Relaxed structures from a DFT study of a free-standing 1.05 nm thick (110) film of RhAl (Pm-3m); 5 atomic layers, with 8 F atoms/nm² adsorbed in an ordered layer on the top face

They can include metastable forms, forms that only their symmetry keeps from distorting, and reference structures, such as a clean host or a free molecule. Many lattices were held, and may come from another functional.

A film (5 Al, 1 F and 5 Rh atoms), relaxed in PBEsol:
11
Lattice="2.9774 0 0 0 4.2107 0 0 0 23.4" pbc="T T F"
Al 1.493 2.22 7.446
Rh 0.004 0.113 7.597
Al 1.493 0.124 9.584
Rh 0.005 2.226 9.648
Rh 0.005 0.139 11.69
Al 1.493 2.247 11.735
Al 1.493 0.15 13.774
Rh 0.005 2.264 13.807
Rh 0.005 0.262 15.72
Al 1.494 2.321 16.142
F 0.008 2.699 17.385

A film (5 Al, 1 F and 5 Rh atoms), relaxed in PBEsol:
11
Lattice="2.9774 0 0 0 4.2107 0 0 0 23.4" pbc="T T F"
Al 1.56 2.205 7.38
Rh 0.071 0.098 7.536
Al 1.56 0.109 9.523
Rh 0.071 2.211 9.583
Rh 0.073 0.118 11.629
Al 1.559 2.227 11.665
Al 1.566 0.13 13.726
Rh 0.066 2.238 13.735
Rh 0.095 0.234 15.67
Al 1.587 2.25 16.004
F 0.776 2.945 17.399

A film (5 Al, 1 F and 5 Rh atoms), relaxed in PBEsol:
11
Lattice="2.9774 0 0 0 4.2107 0 0 0 23.4" pbc="T T F"
Al 1.522 2.098 7.416
Rh 0.033 4.205 7.57
Rh 0.032 2.093 9.617
Al 1.52 4.195 9.556
Al 1.52 2.077 11.7
Rh 0.03 4.186 11.662
Rh 0.034 2.067 13.77
Al 1.517 4.176 13.754
Rh 0.02 4.066 15.698
Al 1.483 2.032 16.06
F 2.517 1.464 17.402

A film (5 Al, 1 F and 5 Rh atoms), relaxed in PBEsol:
11
Lattice="2.9774 0 0 0 4.2107 0 0 0 23.4" pbc="T T F"
Al 1.495 2.129 7.362
Rh 0.006 0.025 7.516
Al 1.495 0.02 9.502
Rh 0.006 2.129 9.565
Rh 0.006 0.017 11.607
Al 1.495 2.12 11.652
Al 1.495 0.016 13.69
Rh 0.006 2.115 13.724
Rh 0.006 4.137 15.634
Al 1.495 2.076 16.063
F 0.006 1.735 17.31

A film (5 Al, 1 F and 5 Rh atoms), relaxed in r2SCAN:
11
Lattice="2.9774 0 0 0 4.2107 0 0 0 23.4" pbc="T T F"
Al 1.495 2.139 7.355
Rh 0.006 0.036 7.497
Al 1.495 0.03 9.488
Rh 0.006 2.138 9.557
Rh 0.006 0.024 11.606
Al 1.495 2.126 11.652
Al 1.495 0.019 13.697
Rh 0.006 2.118 13.727
Rh 0.006 4.123 15.649
Al 1.495 2.068 16.084
F 0.006 1.699 17.314

A film (5 Al, 1 F and 5 Rh atoms), relaxed in PBEsol:
11
Lattice="2.9774 0 0 0 4.2107 0 0 0 23.4" pbc="T T F"
Al 1.501 2.113 7.415
Rh 0.013 0.008 7.571
Al 1.501 0.008 9.557
Rh 0.013 2.113 9.617
Rh 0.013 0.008 11.664
Al 1.501 2.113 11.7
Al 1.501 0.008 13.761
Rh 0.013 2.113 13.769
Rh 0.013 0.008 15.695
Al 1.501 2.113 16.033
F 1.501 2.113 17.712

A film (5 Al, 1 F and 5 Rh atoms), relaxed in r2SCAN:
11
Lattice="2.9774 0 0 0 4.2107 0 0 0 23.4" pbc="T T F"
Al 1.501 2.113 7.416
Rh 0.013 0.008 7.557
Al 1.501 0.008 9.549
Rh 0.013 2.113 9.613
Rh 0.013 0.008 11.665
Al 1.501 2.113 11.703
Al 1.501 0.008 13.773
Rh 0.013 2.113 13.772
Rh 0.013 0.008 15.712
Al 1.501 2.113 16.032
F 1.501 2.113 17.702
